Relaxed structures: InAs0.9375Sb0.0625/In0.5Al0.5As on InAs(001)

Each layer is strained to the substrate's lattice, and an alloy is one quasirandom cell.

A superlattice of the two layers (Al12As47In36Sb), relaxed in r2SCAN:
96
Lattice="8.6069 0 0 0 8.6069 0 0 0 35.3387" pbc="T T T"
In 4.32 4.331 0.823
In 8.587 4.329 0.779
In 4.32 8.583 0.781
In 8.588 8.581 0.777
As 2.142 4.329 2.303
As 6.463 4.311 2.343
As 2.152 8.58 2.288
As 6.454 8.598 2.327
In 2.161 2.148 3.796
In 6.447 2.148 3.841
In 2.149 6.459 3.858
In 6.458 6.459 3.869
As 0.012 2.15 5.322
As 4.292 2.151 5.365
As 0.003 6.457 5.39
As 4.3 6.455 5.389
In 0.004 0.031 6.875
In 4.3 0.005 6.91
In 0.004 4.273 6.875
In 4.3 4.298 6.91
As 2.133 0.024 8.42
As 6.474 0.025 8.415
As 2.134 4.279 8.425
As 6.474 4.278 8.419
In 2.06 6.458 9.903
In 6.547 6.458 9.903
In 2.146 2.148 9.992
In 6.461 2.148 9.99
As 0 2.149 11.53
As 4.303 2.138 11.518
As 0.002 6.458 11.536
Sb 4.302 6.467 11.525
In 0.004 0.008 13.076
In 4.299 4.209 13.121
In 0.004 4.296 13.066
In 4.299 0.093 13.166
As 6.479 0.022 14.646
As 2.146 4.271 14.624
As 6.461 4.28 14.607
As 2.128 0.032 14.662
In 2.173 6.439 16.126
In 6.434 6.438 16.122
In 2.148 2.168 16.217
In 6.461 2.168 16.175
As 8.605 6.358 17.623
As 4.326 2.148 17.748
As 8.587 2.244 17.718
As 4.305 6.458 17.698
Al 4.319 4.322 19.012
Al 8.588 4.331 19.031
Al 4.32 8.588 19.032
In 8.583 8.574 19.08
As 2.158 4.31 20.278
As 6.445 4.403 20.358
As 2.273 8.605 20.409
As 6.325 8.511 20.489
Al 6.414 6.418 21.835
In 2.197 2.195 21.865
In 6.414 2.193 21.862
In 2.198 6.415 21.868
As 8.491 6.452 23.193
As 0.001 2.148 23.319
As 4.428 6.338 23.327
As 4.307 2.258 23.448
Al 4.34 4.335 24.79
In 8.565 4.339 24.778
In 4.343 8.567 24.795
In 8.563 8.564 24.782
As 2.258 4.419 26.139
As 6.342 4.304 26.262
As 2.147 8.499 26.258
As 6.457 0.001 26.381
In 2.191 2.191 27.605
Al 6.423 2.188 27.62
Al 2.187 6.421 27.591
Al 6.423 6.422 27.606
As 0.001 6.333 28.838
As 8.5 2.268 28.96
As 4.305 6.452 28.964
As 4.419 2.154 29.082
Al 4.336 4.338 30.331
Al 8.572 4.341 30.314
Al 4.339 8.572 30.333
In 8.569 8.566 30.288
As 2.243 0.001 31.638
As 2.148 4.308 31.559
As 6.457 4.424 31.686
As 6.361 8.494 31.767
In 2.167 2.176 33.125
In 6.441 2.175 33.134
In 2.173 6.436 33.129
Al 6.439 6.439 33.16
As 8.514 6.454 34.539
As 0.003 2.153 34.628
As 4.401 6.437 34.575
As 4.301 2.171 34.662
